Relaxed structures: AlP/In0.3125Al0.5Ga0.1875P on AlP(001)

Each layer is strained to the substrate's lattice, and an alloy is one quasirandom cell.

Bulk In0.3125Al0.5Ga0.1875P, strained in its (001) plane (8 Al, 3 Ga, 5 In and 16 P atoms), relaxed in r2SCAN+rVV10:
32
Lattice="7.7259 0 0 0 7.7259 0 0 0 11.413" pbc="T T T"
In 0 0.001 0.667
In 3.864 0.003 0.661
Al 3.863 3.86 0.659
Ga 7.722 3.858 0.656
P 5.781 3.775 2.029
P 1.942 3.954 2.023
P 5.792 0.106 2.236
P 1.935 7.62 2.236
In 1.953 1.982 3.59
Ga 5.776 1.994 3.592
Al 1.953 5.732 3.591
In 5.774 5.746 3.593
P 7.63 2.042 5.013
P 0.1 5.679 5.015
P 3.959 1.944 5.106
P 3.767 5.785 5.11
Al 3.866 0.003 6.478
In 7.725 -0.001 6.462
Al 3.865 3.863 6.467
Al 7.722 3.861 6.466
P 1.93 3.848 7.822
P 5.794 3.882 7.828
P 2.025 0.004 7.954
P 5.705 7.721 7.957
Al 1.942 1.972 9.243
Ga 5.78 1.983 9.248
Al 1.945 5.744 9.248
Al 5.783 5.756 9.254
P 0.009 2.021 10.591
P 3.85 2.037 10.607
P 3.873 5.687 10.611
P 7.718 5.701 10.595

A superlattice of the two layers (34 Al, 5 Ga, 9 In and 48 P atoms), relaxed in r2SCAN:
96
Lattice="7.7258 0 0 0 7.7258 0 0 0 33.5085" pbc="T T T"
Al 3.865 3.862 0.718
Al 7.724 3.862 0.722
Al 3.865 7.724 0.669
Al 7.724 7.724 0.678
P 1.934 0.018 2.039
P 5.792 7.707 2.042
P 1.933 3.844 2.072
P 5.794 3.878 2.075
Al 1.932 1.924 3.43
Al 5.794 1.923 3.402
Al 1.933 5.8 3.399
Al 5.794 5.8 3.431
P 3.87 1.928 4.776
P 7.72 1.928 4.775
P 0.008 5.796 4.774
P 3.856 5.796 4.775
Al 0.001 3.862 6.134
Al 3.863 3.862 6.134
Al 0.001 7.725 6.134
Al 3.863 7.725 6.133
P 1.932 0 7.489
P 1.933 3.861 7.497
P 5.794 3.863 7.497
P 5.795 7.724 7.488
Al 1.933 1.925 8.852
Al 5.794 1.925 8.851
Al 1.933 5.8 8.851
Al 5.794 5.8 8.851
P 0.002 1.919 10.209
P 3.863 1.918 10.213
P 0 5.806 10.208
P 3.864 5.807 10.213
Al 0.001 3.863 11.543
Al 3.864 3.863 11.547
Al 0.001 -0.001 11.59
Al 3.863 -0.001 11.598
P 1.93 3.87 12.892
P 5.797 3.857 12.892
P 5.8 0.006 12.965
P 1.927 7.719 12.966
Al 1.928 1.965 14.274
Al 5.8 1.965 14.3
Al 1.927 5.76 14.303
Al 5.799 5.761 14.276
P 0.016 2.026 15.642
P 3.849 2.023 15.621
P 3.879 5.703 15.625
P 7.71 5.701 15.645
In 0.001 0.002 17.12
In 3.864 0.002 17.106
Al 3.862 3.861 17.074
Ga 7.724 3.861 17.111
P 5.772 3.776 18.459
P 1.953 3.96 18.456
P 5.79 0.109 18.677
P 1.938 7.621 18.678
In 1.956 1.988 20.02
Ga 5.772 1.999 20.024
Al 1.956 5.732 20.025
In 5.77 5.746 20.023
P 7.629 2.045 21.438
P 0.099 5.68 21.439
P 3.958 1.945 21.535
P 3.766 5.787 21.539
Al 3.865 0.004 22.9
In 7.724 0.001 22.883
Al 3.864 3.864 22.887
Al 7.722 3.863 22.886
P 1.93 3.849 24.236
P 5.792 3.883 24.24
P 2.027 0.006 24.372
P 5.701 7.721 24.374
Al 1.945 1.976 25.653
Ga 5.775 1.986 25.657
Al 1.948 5.743 25.657
Al 5.779 5.753 25.663
P 0.008 2.023 26.985
P 3.848 2.046 27.02
P 3.872 5.678 27.024
P 7.718 5.699 26.988
In 3.862 0.002 28.468
In 7.724 0 28.463
Al 3.863 3.86 28.497
Ga 7.721 3.857 28.455
P 5.802 3.773 29.846
P 1.92 3.952 29.84
P 5.796 0.104 30.029
P 1.928 7.618 30.029
In 1.928 1.972 31.391
Ga 5.802 1.981 31.393
Al 1.924 5.741 31.39
In 5.798 5.754 31.394
P 3.96 1.956 32.857
P 7.632 1.953 32.866
P 0.099 5.77 32.867
P 3.762 5.766 32.857
